Relaxed crystal structures

Fe6CN2 (C2/m), relaxed in r2SCAN:
{"group": "C2/m", "cell": {"a": 4.749, "b": 8.696, "c": 4.352, "beta": 90.86}, "sites": [["Fe", "4i", 0.3477, 0, 0.7586], ["Fe", "8j", 0.1598, 0.1753, 0.2352], ["C", "2a", 0, 0, 0], ["N", "4h", 0, 0.3394, 0.5]]}

Fe4N (Pm-3m), relaxed in PBE:
{"group": "Pm-3m", "cell": {"a": 3.79}, "sites": [["Fe", "1a", 0, 0, 0], ["Fe", "3c", 0, 0.5, 0.5], ["N", "1b", 0.5, 0.5, 0.5]]}

Fe2N (P-3m1), relaxed in r2SCAN:
{"group": "P-3m1", "cell": {"a": 2.843, "c": 4.381}, "sites": [["Fe", "2d", "1/3", "2/3", 0.2692], ["N", "1a", 0, 0, 0]]}

Fe2N (P63/mmc), relaxed in r2SCAN:
{"group": "P6_3/mmc", "cell": {"a": 2.742, "c": 9.123}, "sites": [["Fe", "4f", "1/3", "2/3", 0.6139], ["N", "2c", "1/3", "2/3", 0.25]]}

Fe7N (C2/m), relaxed in r2SCAN:
{"group": "C2/m", "cell": {"a": 8.619, "b": 3.986, "c": 5.191, "beta": 91.1}, "sites": [["Fe", "2b", 0, 0.5, 0], ["Fe", "4i", 0.2108, 0, 0.8543], ["Fe", "4i", 0.0848, 0, 0.3233], ["Fe", "4i", 0.3579, 0, 0.4282], ["N", "2a", 0, 0, 0]]}

Fe8N (I4/mmm), relaxed in PBE:
{"group": "I4/mmm", "cell": {"a": 5.689, "c": 6.21}, "sites": [["Fe", "4e", 0, 0, 0.2942], ["Fe", "8h", 0.2425, 0.2425, 0], ["Fe", "4d", 0, 0.5, 0.25], ["N", "2a", 0, 0, 0]]}
